Relaxed structures from a DFT study of Ti on Si's site at the Si core of the basal 30° Shockley partial in SiC (P63mc)

They can include metastable forms and reference structures, such as a clean host or a free molecule. Learned potentials proposed many of the starting structures, and made any amorphous part.

The defect in the perfect supercell (C448Si447Ti, charge +2), relaxed in r2SCAN:
896
Lattice="18.6574 -20.1532 -1.5388 18.6574 20.1532 1.5388 0 0 12.3107" pbc="T T T"
Si 17.764 -17.627 0.007
C 17.764 -15.732 0.007
Si 15.988 -15.113 0.001
Si 21.325 -15.114 0
C 15.99 -13.226 0
C 21.324 -13.226 0.001
Si 14.213 -12.595 -0.001
Si 19.546 -12.597 -0.001
Si 24.877 -12.597 -0.001
C 14.215 -10.702 0
C 19.546 -10.702 0
C 24.877 -10.703 0
Si 10.662 -10.078 0.001
Si 15.992 -10.078 0.001
Si 21.323 -10.078 0.001
Si 26.654 -10.078 0.001
C 10.662 -8.19 0
C 15.992 -8.19 0
C 21.323 -8.19 0
C 26.653 -8.19 0
Si 7.109 -7.559 0.001
Si 12.439 -7.558 0.001
Si 17.77 -7.558 0.001
Si 23.1 -7.558 0.001
Si 28.43 -7.559 0.001
C 7.11 -5.665 0
C 12.44 -5.664 0
C 17.769 -5.664 0
C 23.099 -5.664 0
C 28.429 -5.665 0
Si 5.334 -5.041 -0.001
Si 10.663 -5.04 -0.001
Si 15.992 -5.04 -0.001
Si 21.322 -5.04 -0.001
Si 26.651 -5.04 -0.001
Si 31.981 -5.04 -0.001
C 5.335 -3.153 0
C 10.664 -3.152 0
C 15.993 -3.152 0
C 21.322 -3.152 0
C 26.651 -3.152 0.001
C 31.981 -3.151 0.001
Si 3.558 -2.524 -0.001
Si 8.888 -2.52 -0.001
Si 14.216 -2.52 -0.001
Si 19.545 -2.52 -0.001
Si 24.874 -2.52 0
Si 30.203 -2.52 0
C 35.406 -0.668 0.001
C 3.561 -0.629 0
C 8.889 -0.626 0
C 14.217 -0.626 0
C 19.546 -0.626 0
C 24.874 -0.626 0
C 30.199 -0.626 0.001
Si 5.339 -0.002 0.001
Si 10.665 -0.002 0.001
Si 15.994 -0.001 0.001
Si 21.322 -0.001 0.001
Si 26.65 -0.002 0.001
Si 31.975 -0.003 0.001
C 18.656 -18.266 1.542
Si 20.435 -17.635 1.54
C 15.1 -15.74 1.54
C 20.434 -15.74 1.538
Si 18.656 -15.113 1.54
C 13.325 -13.228 1.539
C 18.658 -13.226 1.54
C 23.989 -13.228 1.539
Si 16.88 -12.596 1.538
Si 22.212 -12.596 1.539
C 11.55 -10.702 1.539
C 16.881 -10.702 1.539
C 22.212 -10.702 1.54
Si 13.327 -10.078 1.54
Si 18.658 -10.078 1.54
Si 23.989 -10.078 1.54
C 7.997 -8.191 1.539
C 13.327 -8.19 1.539
C 18.657 -8.19 1.539
C 23.988 -8.19 1.539
C 29.318 -8.19 1.539
Si 9.774 -7.559 1.54
Si 15.104 -7.558 1.54
Si 20.435 -7.558 1.54
Si 25.765 -7.559 1.54
C 9.775 -5.665 1.539
C 15.105 -5.664 1.539
C 20.434 -5.664 1.539
C 25.764 -5.665 1.539
C 31.094 -5.665 1.539
Si 7.998 -5.04 1.538
Si 13.328 -5.04 1.538
Si 18.657 -5.04 1.538
Si 23.987 -5.04 1.538
Si 29.316 -5.04 1.538
C 8 -3.152 1.539
C 13.329 -3.152 1.539
C 18.658 -3.152 1.539
C 23.987 -3.152 1.539
C 29.315 -3.152 1.54
Si 6.223 -2.521 1.538
Si 11.552 -2.52 1.538
Si 16.881 -2.52 1.538
Si 22.21 -2.52 1.538
Si 27.539 -2.52 1.539
Si 32.865 -2.52 1.542
C 6.226 -0.626 1.539
C 11.553 -0.626 1.539
C 16.881 -0.626 1.539
C 22.21 -0.626 1.539
C 27.537 -0.626 1.54
Si 8.002 -0.002 1.54
Si 13.33 -0.002 1.54
Si 18.658 -0.001 1.54
Si 23.986 -0.001 1.54
Si 29.313 -0.002 1.541
C 2.671 1.887 1.54
C 8 1.887 1.539
C 13.329 1.886 1.539
C 18.658 1.887 1.539
C 23.986 1.887 1.539
C 29.315 1.886 1.539
C 34.643 1.887 1.542
Si 4.447 2.519 1.541
Si 9.776 2.518 1.54
Si 15.105 2.518 1.54
Si 20.434 2.519 1.54
Si 25.764 2.518 1.54
Si 31.093 2.518 1.54
C 4.445 4.413 1.539
C 9.775 4.412 1.539
C 15.104 4.412 1.539
C 20.434 4.412 1.539
C 25.764 4.412 1.539
C 31.094 4.412 1.539
Si 7.997 5.037 1.538
Si 13.327 5.037 1.538
Si 18.657 5.037 1.538
Si 23.987 5.037 1.538
Si 29.317 5.037 1.538
C 7.997 6.925 1.539
C 13.327 6.925 1.539
C 18.657 6.925 1.539
C 23.988 6.925 1.539
C 29.318 6.925 1.539
Si 11.55 7.556 1.538
Si 16.88 7.557 1.538
Si 22.211 7.557 1.538
Si 27.541 7.557 1.538
C 11.55 9.45 1.539
C 16.881 9.45 1.539
C 22.212 9.45 1.539
C 27.542 9.45 1.539
Si 13.327 10.075 1.54
Si 18.658 10.075 1.54
Si 23.989 10.074 1.54
C 13.325 11.962 1.539
C 18.657 11.963 1.539
C 23.989 11.962 1.539
Si 15.103 12.594 1.54
Si 20.434 12.596 1.54
C 15.101 14.487 1.539
C 20.434 14.491 1.538
Si 18.656 15.121 1.538
C 18.657 17.027 1.539
Si 16.851 17.62 1.539
Ti 18.656 20.095 1.539
C 0.955 -0.668 1.648
C 32.847 -0.626 1.552
Si 2.691 -0.003 1.554
Si 34.622 -0.003 1.551
Si 17.767 -17.633 3.08
C 17.767 -15.739 3.078
Si 15.99 -15.116 3.077
Si 21.323 -15.117 3.076
C 15.991 -13.227 3.078
C 21.323 -13.228 3.078
Si 14.214 -12.596 3.077
Si 19.546 -12.596 3.077
Si 24.877 -12.597 3.077
C 14.215 -10.702 3.078
C 19.546 -10.702 3.078
C 24.877 -10.703 3.078
Si 10.662 -10.078 3.079
Si 15.993 -10.078 3.079
Si 21.323 -10.078 3.079
Si 26.654 -10.078 3.079
C 10.662 -8.19 3.078
C 15.992 -8.19 3.078
C 21.323 -8.19 3.078
C 26.653 -8.19 3.078
Si 7.109 -7.559 3.079
Si 12.439 -7.558 3.079
Si 17.77 -7.558 3.078
Si 23.1 -7.558 3.079
Si 28.43 -7.559 3.079
C 7.11 -5.665 3.078
C 12.44 -5.665 3.078
C 17.769 -5.664 3.078
C 23.099 -5.664 3.078
C 28.428 -5.665 3.078
Si 5.333 -5.041 3.077
Si 10.663 -5.04 3.077
Si 15.992 -5.04 3.077
Si 21.322 -5.04 3.077
Si 26.651 -5.04 3.077
Si 31.981 -5.041 3.078
C 5.336 -3.153 3.079
C 10.665 -3.152 3.078
C 15.993 -3.152 3.078
C 21.322 -3.152 3.078
C 26.651 -3.152 3.078
C 31.978 -3.154 3.08
Si 3.561 -2.52 3.079
Si 8.888 -2.52 3.077
Si 14.216 -2.52 3.077
Si 19.545 -2.52 3.077
Si 24.874 -2.52 3.077
Si 30.202 -2.521 3.079
C 3.578 -0.626 3.089
C 8.89 -0.626 3.078
C 14.217 -0.626 3.078
C 19.545 -0.626 3.078
C 24.873 -0.626 3.078
C 30.196 -0.626 3.082
C 35.534 -0.629 3.08
Si 0.002 -0.002 3.101
Si 5.346 -0.001 3.084
Si 10.666 -0.002 3.079
Si 15.994 -0.001 3.079
Si 21.322 -0.001 3.079
Si 26.65 -0.002 3.079
Si 31.97 -0.001 3.086
C 5.337 1.887 3.079
C 10.664 1.887 3.078
C 15.993 1.887 3.078
C 21.322 1.887 3.078
C 26.651 1.886 3.078
C 31.978 1.888 3.08
Si 7.112 2.519 3.079
Si 12.441 2.518 3.079
Si 17.77 2.518 3.079
Si 23.099 2.518 3.079
Si 28.428 2.518 3.079
Si 33.756 2.519 3.08
C 7.11 4.413 3.078
C 12.44 4.412 3.078
C 17.769 4.412 3.077
C 23.099 4.412 3.078
C 28.428 4.412 3.078
Si 5.332 5.037 3.077
Si 10.662 5.037 3.077
Si 15.992 5.037 3.077
Si 21.322 5.037 3.077
Si 26.652 5.037 3.077
Si 31.981 5.037 3.078
C 10.662 6.925 3.078
C 15.992 6.925 3.078
C 21.323 6.925 3.078
C 26.653 6.925 3.078
Si 8.885 7.556 3.077
Si 14.215 7.556 3.077
Si 19.546 7.557 3.077
Si 24.876 7.557 3.077
Si 30.206 7.557 3.077
C 8.884 9.45 3.078
C 14.215 9.45 3.078
C 19.546 9.451 3.078
C 24.877 9.45 3.078
Si 10.661 10.075 3.079
Si 15.992 10.075 3.079
Si 21.323 10.075 3.079
Si 26.654 10.075 3.079
C 15.992 11.963 3.078
C 21.323 11.963 3.077
Si 12.438 12.594 3.079
Si 17.769 12.595 3.078
Si 23.102 12.593 3.078
C 17.768 14.491 3.077
C 23.103 14.486 3.077
Si 15.987 15.108 3.08
Si 21.327 15.108 3.078
C 15.984 16.992 3.085
C 21.333 16.992 3.079
Si 19.56 17.62 3.1
C 18.655 -18.265 4.616
Si 20.435 -17.636 4.617
C 15.101 -15.74 4.616
C 20.434 -15.741 4.616
Si 18.656 -15.116 4.615
C 13.326 -13.228 4.617
C 18.658 -13.227 4.617
C 23.989 -13.228 4.617
Si 16.88 -12.596 4.616
Si 22.211 -12.597 4.616
C 11.55 -10.702 4.617
C 16.881 -10.702 4.617
C 22.211 -10.703 4.617
Si 13.327 -10.078 4.618
Si 18.658 -10.078 4.618
Si 23.989 -10.078 4.618
C 7.997 -8.19 4.617
C 13.327 -8.19 4.617
C 18.657 -8.19 4.617
C 23.987 -8.19 4.617
C 29.317 -8.191 4.617
Si 9.774 -7.559 4.617
Si 15.104 -7.558 4.617
Si 20.435 -7.558 4.617
Si 25.765 -7.559 4.617
C 9.775 -5.665 4.616
C 15.105 -5.664 4.616
C 20.434 -5.664 4.616
C 25.763 -5.665 4.617
C 31.093 -5.666 4.617
Si 7.998 -5.04 4.616
Si 13.328 -5.04 4.616
Si 18.657 -5.04 4.615
Si 23.986 -5.04 4.616
Si 29.316 -5.041 4.616
C 8.001 -3.153 4.617
C 13.329 -3.152 4.617
C 18.658 -3.152 4.617
C 23.986 -3.152 4.617
C 29.314 -3.153 4.618
Si 6.224 -2.52 4.616
Si 11.552 -2.52 4.616
Si 16.881 -2.52 4.616
Si 22.21 -2.52 4.616
Si 27.538 -2.52 4.617
Si 32.868 -2.521 4.617
C 0.89 -0.626 4.633
C 6.231 -0.627 4.62
C 11.554 -0.626 4.616
C 16.881 -0.626 4.617
C 22.209 -0.626 4.617
C 27.535 -0.626 4.618
C 32.867 -0.626 4.618
Si 2.67 -0.003 4.62
Si 8.005 -0.001 4.619
Si 13.33 -0.001 4.617
Si 18.658 -0.001 4.618
Si 23.986 -0.001 4.618
Si 29.311 -0.001 4.62
Si 34.645 -0.002 4.62
C 2.667 1.886 4.616
C 8.001 1.887 4.617
C 13.329 1.887 4.616
C 18.658 1.887 4.617
C 23.986 1.887 4.617
C 29.314 1.887 4.618
C 34.646 1.887 4.617
Si 4.445 2.518 4.617
Si 9.777 2.518 4.618
Si 15.105 2.518 4.617
Si 20.434 2.518 4.617
Si 25.763 2.519 4.617
Si 31.091 2.519 4.619
C 4.443 4.412 4.616
C 9.775 4.413 4.617
C 15.105 4.412 4.616
C 20.434 4.412 4.616
C 25.763 4.412 4.616
C 31.093 4.413 4.617
Si 7.998 5.037 4.616
Si 13.327 5.037 4.615
Si 18.657 5.037 4.615
Si 23.987 5.037 4.615
Si 29.316 5.037 4.616
C 7.997 6.925 4.617
C 13.327 6.925 4.617
C 18.658 6.925 4.617
C 23.988 6.925 4.617
C 29.318 6.925 4.617
Si 11.55 7.556 4.616
Si 16.88 7.556 4.616
Si 22.211 7.557 4.616
Si 27.541 7.557 4.616
C 11.55 9.45 4.617
C 16.881 9.45 4.617
C 22.211 9.451 4.617
C 27.542 9.45 4.617
Si 13.327 10.074 4.618
Si 18.658 10.075 4.617
Si 23.989 10.075 4.618
C 13.325 11.962 4.617
C 18.657 11.963 4.616
C 23.989 11.962 4.617
Si 15.102 12.592 4.618
Si 20.435 12.594 4.618
C 15.1 14.485 4.619
C 20.435 14.487 4.617
Si 18.655 15.108 4.619
C 18.654 16.992 4.624
Si 16.878 17.629 4.617
Si 17.767 -17.633 6.154
C 17.767 -15.739 6.154
Si 15.99 -15.115 6.154
Si 21.323 -15.117 6.154
C 15.991 -13.227 6.155
C 21.323 -13.228 6.155
Si 14.214 -12.596 6.155
Si 19.546 -12.595 6.154
Si 24.877 -12.597 6.154
C 14.215 -10.702 6.156
C 19.546 -10.702 6.155
C 24.877 -10.703 6.156
Si 10.662 -10.078 6.156
Si 15.993 -10.078 6.157
Si 21.324 -10.078 6.156
Si 26.654 -10.078 6.157
C 10.662 -8.19 6.155
C 15.992 -8.19 6.155
C 21.323 -8.19 6.155
C 26.652 -8.19 6.155
Si 7.109 -7.558 6.156
Si 12.44 -7.558 6.156
Si 17.77 -7.558 6.156
Si 23.1 -7.558 6.156
Si 28.429 -7.559 6.156
C 7.109 -5.665 6.155
C 12.44 -5.665 6.155
C 17.769 -5.664 6.155
C 23.099 -5.664 6.155
C 28.428 -5.665 6.155
Si 5.332 -5.04 6.154
Si 10.663 -5.04 6.154
Si 15.992 -5.04 6.154
Si 21.322 -5.04 6.154
Si 26.651 -5.04 6.155
Si 31.981 -5.041 6.155
C 5.334 -3.152 6.155
C 10.665 -3.152 6.155
C 15.993 -3.152 6.156
C 21.322 -3.152 6.156
C 26.65 -3.152 6.156
C 31.98 -3.153 6.156
Si 3.557 -2.52 6.154
Si 8.889 -2.52 6.155
Si 14.216 -2.52 6.155
Si 19.545 -2.52 6.155
Si 24.873 -2.52 6.155
Si 30.203 -2.521 6.155
C 3.56 -0.626 6.155
C 8.893 -0.626 6.155
C 14.217 -0.626 6.156
C 19.545 -0.626 6.156
C 24.872 -0.626 6.156
C 30.202 -0.626 6.156
C 35.535 -0.626 6.156
Si -0.002 0 6.156
Si 5.338 -0.002 6.156
Si 10.668 -0.002 6.156
Si 15.994 -0.001 6.156
Si 21.322 -0.001 6.156
Si 26.648 -0.001 6.157
Si 31.979 -0.002 6.157
C 5.334 1.886 6.155
C 10.665 1.887 6.155
C 15.993 1.887 6.155
C 21.322 1.887 6.155
C 26.65 1.887 6.156
C 31.98 1.887 6.156
Si 7.111 2.518 6.156
Si 12.441 2.518 6.156
Si 17.77 2.518 6.156
Si 23.099 2.518 6.156
Si 28.427 2.519 6.156
Si 33.758 2.518 6.156
C 7.109 4.412 6.155
C 12.44 4.412 6.155
C 17.769 4.412 6.155
C 23.099 4.412 6.155
C 28.428 4.413 6.155
Si 5.331 5.036 6.154
Si 10.663 5.037 6.154
Si 15.992 5.037 6.154
Si 21.322 5.037 6.154
Si 26.651 5.037 6.154
Si 31.981 5.037 6.155
C 10.662 6.925 6.156
C 15.992 6.925 6.155
C 21.323 6.925 6.155
C 26.652 6.925 6.156
Si 8.885 7.557 6.155
Si 14.215 7.556 6.155
Si 19.546 7.557 6.155
Si 24.876 7.557 6.155
Si 30.206 7.557 6.155
C 14.215 9.45 6.156
C 8.884 9.45 6.156
C 19.546 9.45 6.155
C 24.877 9.45 6.156
Si 10.661 10.075 6.157
Si 15.992 10.074 6.157
Si 21.323 10.075 6.157
Si 26.654 10.075 6.157
C 15.991 11.961 6.156
C 21.323 11.963 6.155
Si 12.437 12.594 6.157
Si 17.768 12.592 6.157
Si 23.101 12.595 6.156
C 17.766 14.485 6.157
C 23.101 14.489 6.155
Si 15.989 15.111 6.155
Si 21.323 15.114 6.154
C 15.989 17 6.157
C 21.324 17.002 6.155
Si 19.545 17.633 6.158
C 18.656 -18.266 7.691
Si 20.435 -17.635 7.694
C 15.1 -15.74 7.693
C 20.434 -15.74 7.694
Si 18.656 -15.113 7.691
C 13.325 -13.228 7.694
C 18.658 -13.226 7.693
C 23.989 -13.228 7.694
Si 16.88 -12.596 7.693
Si 22.212 -12.596 7.693
C 11.55 -10.702 7.695
C 16.881 -10.702 7.694
C 22.212 -10.702 7.694
Si 13.327 -10.078 7.695
Si 18.658 -10.078 7.695
Si 23.989 -10.078 7.695
C 7.997 -8.19 7.694
C 13.327 -8.19 7.694
C 18.657 -8.19 7.694
C 23.988 -8.19 7.694
C 29.317 -8.191 7.694
Si 9.774 -7.559 7.695
Si 15.104 -7.558 7.695
Si 20.435 -7.558 7.695
Si 25.765 -7.559 7.695
C 9.775 -5.665 7.694
C 15.105 -5.664 7.694
C 20.434 -5.664 7.694
C 25.763 -5.665 7.694
C 31.093 -5.666 7.694
Si 7.998 -5.04 7.693
Si 13.328 -5.04 7.693
Si 18.657 -5.04 7.693
Si 23.986 -5.04 7.693
Si 29.316 -5.041 7.693
C 8.001 -3.152 7.694
C 13.329 -3.152 7.694
C 18.658 -3.152 7.694
C 23.986 -3.152 7.695
C 29.314 -3.153 7.694
Si 6.224 -2.52 7.692
Si 11.552 -2.52 7.694
Si 16.881 -2.52 7.694
Si 22.21 -2.52 7.694
Si 27.538 -2.52 7.693
Si 32.868 -2.521 7.693
C 0.89 -0.626 7.678
C 6.231 -0.626 7.691
C 11.554 -0.626 7.695
C 16.881 -0.626 7.695
C 22.209 -0.626 7.695
C 27.536 -0.626 7.694
C 32.867 -0.626 7.693
Si 2.671 -0.003 7.692
Si 8.005 -0.002 7.693
Si 13.33 -0.001 7.695
Si 18.658 -0.001 7.695
Si 23.986 -0.001 7.696
Si 29.311 -0.001 7.694
Si 34.645 -0.002 7.693
C 2.667 1.886 7.694
C 8.001 1.887 7.693
C 13.329 1.887 7.694
C 18.658 1.887 7.694
C 23.986 1.887 7.694
C 29.314 1.887 7.694
C 34.647 1.887 7.694
Si 4.445 2.518 7.695
Si 9.777 2.518 7.695
Si 15.105 2.518 7.695
Si 20.434 2.518 7.695
Si 25.763 2.518 7.695
Si 31.091 2.519 7.694
C 4.443 4.412 7.694
C 9.775 4.412 7.694
C 15.105 4.412 7.694
C 20.434 4.412 7.694
C 25.763 4.412 7.694
C 31.093 4.413 7.694
Si 7.998 5.037 7.693
Si 13.327 5.037 7.693
Si 18.657 5.037 7.693
Si 23.987 5.037 7.693
Si 29.316 5.037 7.693
C 7.997 6.925 7.694
C 13.327 6.925 7.694
C 18.658 6.925 7.694
C 23.988 6.925 7.694
C 29.318 6.925 7.694
Si 11.55 7.556 7.694
Si 16.88 7.556 7.694
Si 22.211 7.557 7.694
Si 27.541 7.557 7.694
C 11.55 9.45 7.695
C 16.881 9.449 7.695
C 22.211 9.45 7.695
C 27.542 9.45 7.694
Si 13.327 10.074 7.695
Si 18.658 10.074 7.695
Si 23.989 10.075 7.695
C 13.325 11.962 7.694
C 18.657 11.961 7.694
C 23.989 11.963 7.694
Si 15.102 12.593 7.695
Si 20.435 12.594 7.695
C 15.101 14.487 7.694
C 20.434 14.489 7.694
Si 18.656 15.111 7.693
C 18.656 16.998 7.694
Si 16.878 17.632 7.694
Si 17.764 -17.627 9.228
C 17.764 -15.732 9.226
Si 15.988 -15.113 9.23
Si 21.325 -15.114 9.231
C 15.99 -13.226 9.233
C 21.324 -13.226 9.232
Si 14.213 -12.595 9.233
Si 19.546 -12.597 9.233
Si 24.877 -12.597 9.232
C 14.215 -10.702 9.233
C 19.546 -10.702 9.233
C 24.877 -10.703 9.233
Si 10.662 -10.078 9.234
Si 15.992 -10.078 9.234
Si 21.323 -10.078 9.234
Si 26.654 -10.078 9.234
C 10.662 -8.19 9.233
C 15.992 -8.19 9.233
C 21.323 -8.19 9.233
C 26.653 -8.19 9.233
Si 7.109 -7.559 9.234
Si 12.439 -7.558 9.234
Si 17.77 -7.558 9.234
Si 23.1 -7.558 9.234
Si 28.43 -7.559 9.234
C 7.11 -5.665 9.232
C 12.44 -5.665 9.233
C 17.769 -5.664 9.233
C 23.099 -5.664 9.233
C 28.428 -5.665 9.233
Si 5.333 -5.041 9.231
Si 10.663 -5.04 9.232
Si 15.992 -5.04 9.232
Si 21.322 -5.04 9.232
Si 26.651 -5.04 9.232
Si 31.981 -5.041 9.231
C 5.337 -3.153 9.232
C 10.665 -3.152 9.233
C 15.993 -3.152 9.233
C 21.322 -3.152 9.233
C 26.651 -3.152 9.233
C 31.978 -3.154 9.231
Si 3.561 -2.52 9.23
Si 8.888 -2.52 9.232
Si 14.216 -2.52 9.232
Si 19.545 -2.52 9.232
Si 24.874 -2.52 9.232
Si 30.202 -2.521 9.231
C 3.579 -0.626 9.222
C 8.89 -0.626 9.233
C 14.217 -0.626 9.233
C 19.545 -0.626 9.233
C 24.873 -0.626 9.233
C 30.196 -0.626 9.23
C 35.535 -0.628 9.232
Si 0.002 -0.002 9.211
Si 5.346 -0.001 9.228
Si 10.666 -0.002 9.234
Si 15.994 -0.001 9.234
Si 21.322 -0.001 9.234
Si 26.65 -0.002 9.234
Si 31.97 -0.001 9.227
C 5.337 1.887 9.232
C 10.664 1.887 9.233
C 15.993 1.887 9.233
C 21.322 1.887 9.233
C 26.651 1.887 9.233
C 31.978 1.888 9.231
Si 7.112 2.519 9.233
Si 12.441 2.518 9.234
Si 17.77 2.518 9.234
Si 23.099 2.518 9.234
Si 28.428 2.518 9.234
Si 33.756 2.52 9.232
C 7.11 4.413 9.232
C 12.44 4.412 9.233
C 17.769 4.412 9.233
C 23.099 4.412 9.233
C 28.428 4.412 9.233
Si 5.332 5.037 9.231
Si 10.662 5.037 9.232
Si 15.992 5.037 9.232
Si 21.322 5.037 9.232
Si 26.652 5.037 9.232
Si 31.981 5.037 9.232
C 10.662 6.925 9.233
C 15.992 6.925 9.233
C 21.323 6.925 9.233
C 26.653 6.925 9.233
Si 8.885 7.556 9.232
Si 14.215 7.556 9.232
Si 19.546 7.557 9.232
Si 24.876 7.557 9.232
Si 30.206 7.557 9.232
C 14.215 9.45 9.233
C 8.884 9.45 9.233
C 19.546 9.45 9.234
C 24.877 9.45 9.233
Si 10.661 10.075 9.234
Si 15.992 10.074 9.234
Si 21.323 10.075 9.234
Si 26.654 10.075 9.234
C 15.991 11.961 9.233
C 21.323 11.963 9.233
Si 12.437 12.594 9.234
Si 17.768 12.592 9.233
Si 23.101 12.595 9.234
C 17.766 14.485 9.231
C 23.101 14.489 9.233
Si 15.989 15.111 9.231
Si 21.323 15.114 9.232
C 15.989 17 9.232
C 21.324 17.002 9.233
Si 19.545 17.633 9.229
C 0.955 -0.668 10.663
C 18.657 -18.188 10.772
Si 20.443 -17.628 10.772
C 15.102 -15.74 10.772
C 20.442 -15.732 10.771
Si 18.657 -15.121 10.771
C 13.326 -13.228 10.772
C 18.657 -13.23 10.772
C 23.989 -13.228 10.772
Si 16.88 -12.597 10.771
Si 22.211 -12.596 10.771
C 11.55 -10.703 10.772
C 16.881 -10.702 10.772
C 22.212 -10.702 10.772
Si 13.327 -10.078 10.773
Si 18.658 -10.078 10.773
Si 23.988 -10.078 10.773
C 7.997 -8.191 10.772
C 13.327 -8.19 10.772
C 18.657 -8.19 10.772
C 23.988 -8.19 10.772
C 29.318 -8.19 10.772
Si 9.774 -7.559 10.773
Si 15.104 -7.558 10.773
Si 20.435 -7.559 10.773
Si 25.765 -7.559 10.773
C 9.775 -5.665 10.772
C 15.105 -5.664 10.772
C 20.434 -5.664 10.772
C 25.764 -5.665 10.772
C 31.094 -5.665 10.772
Si 7.998 -5.04 10.771
Si 13.328 -5.04 10.771
Si 18.657 -5.04 10.771
Si 23.987 -5.04 10.771
Si 29.316 -5.04 10.771
C 8 -3.152 10.772
C 13.329 -3.152 10.772
C 18.658 -3.152 10.772
C 23.986 -3.152 10.772
C 29.315 -3.152 10.772
Si 6.223 -2.521 10.77
Si 11.552 -2.52 10.771
Si 16.881 -2.52 10.771
Si 22.21 -2.52 10.771
Si 27.539 -2.52 10.771
Si 32.865 -2.52 10.768
C 6.226 -0.626 10.771
C 11.553 -0.626 10.772
C 16.881 -0.626 10.772
C 22.21 -0.626 10.772
C 27.537 -0.626 10.772
C 32.848 -0.626 10.76
Si 2.691 -0.003 10.758
Si 8.002 -0.002 10.773
Si 13.33 -0.002 10.773
Si 18.658 -0.001 10.773
Si 23.986 -0.001 10.773
Si 29.313 -0.002 10.772
Si 34.622 -0.003 10.761
C 2.671 1.887 10.77
C 8 1.887 10.771
C 13.329 1.886 10.772
C 18.658 1.887 10.772
C 23.986 1.887 10.772
C 29.315 1.886 10.772
C 34.644 1.887 10.77
Si 4.448 2.519 10.771
Si 9.776 2.518 10.773
Si 15.105 2.518 10.773
Si 20.434 2.518 10.773
Si 25.764 2.518 10.773
Si 31.093 2.518 10.772
C 4.445 4.413 10.771
C 9.775 4.412 10.772
C 15.104 4.412 10.772
C 20.434 4.412 10.772
C 25.764 4.412 10.772
C 31.094 4.412 10.772
Si 7.997 5.037 10.771
Si 13.327 5.037 10.771
Si 18.657 5.037 10.771
Si 23.987 5.037 10.771
Si 29.317 5.037 10.771
C 7.997 6.925 10.772
C 13.327 6.925 10.772
C 18.658 6.925 10.772
C 23.988 6.925 10.772
C 29.318 6.925 10.772
Si 11.55 7.556 10.771
Si 16.88 7.556 10.771
Si 22.211 7.557 10.771
Si 27.541 7.557 10.771
C 11.55 9.45 10.772
C 16.881 9.45 10.772
C 22.211 9.451 10.772
C 27.542 9.45 10.772
Si 13.327 10.074 10.773
Si 18.658 10.075 10.773
Si 23.989 10.075 10.773
C 13.325 11.962 10.772
C 18.657 11.963 10.772
C 23.989 11.962 10.771
Si 15.102 12.592 10.772
Si 20.435 12.594 10.772
C 15.1 14.485 10.77
C 20.435 14.487 10.771
Si 18.655 15.108 10.768
C 18.654 16.992 10.765
Si 16.878 17.629 10.77
C 5.335 1.887 12.31
C 10.664 1.886 12.311
C 15.993 1.887 12.311
C 21.322 1.887 12.311
C 26.651 1.886 12.311
C 31.98 1.886 12.311
Si 7.111 2.518 12.311
Si 12.441 2.518 12.311
Si 17.77 2.518 12.312
Si 23.099 2.518 12.312
Si 28.428 2.518 12.312
Si 33.758 2.518 12.312
C 7.11 4.412 12.31
C 12.44 4.412 12.311
C 17.769 4.412 12.311
C 23.099 4.412 12.311
C 28.429 4.412 12.311
Si 5.332 5.037 12.31
Si 10.662 5.037 12.31
Si 15.992 5.037 12.31
Si 21.322 5.037 12.31
Si 26.652 5.037 12.31
Si 31.982 5.037 12.31
C 10.662 6.925 12.311
C 15.992 6.925 12.311
C 21.323 6.925 12.311
C 26.653 6.925 12.311
Si 8.885 7.556 12.31
Si 14.215 7.556 12.31
Si 19.546 7.557 12.31
Si 24.876 7.556 12.31
Si 30.206 7.557 12.31
C 8.884 9.45 12.311
C 14.215 9.45 12.311
C 19.546 9.451 12.311
C 24.877 9.45 12.311
Si 10.661 10.075 12.312
Si 15.992 10.075 12.312
Si 21.323 10.075 12.312
Si 26.654 10.075 12.312
C 15.992 11.963 12.311
C 21.323 11.963 12.311
Si 12.438 12.594 12.312
Si 17.769 12.595 12.312
Si 23.102 12.593 12.311
C 17.768 14.491 12.311
C 23.103 14.486 12.31
Si 15.987 15.108 12.307
Si 21.327 15.109 12.309
C 15.984 16.992 12.304
C 21.333 16.992 12.309
Si 19.56 17.62 12.287
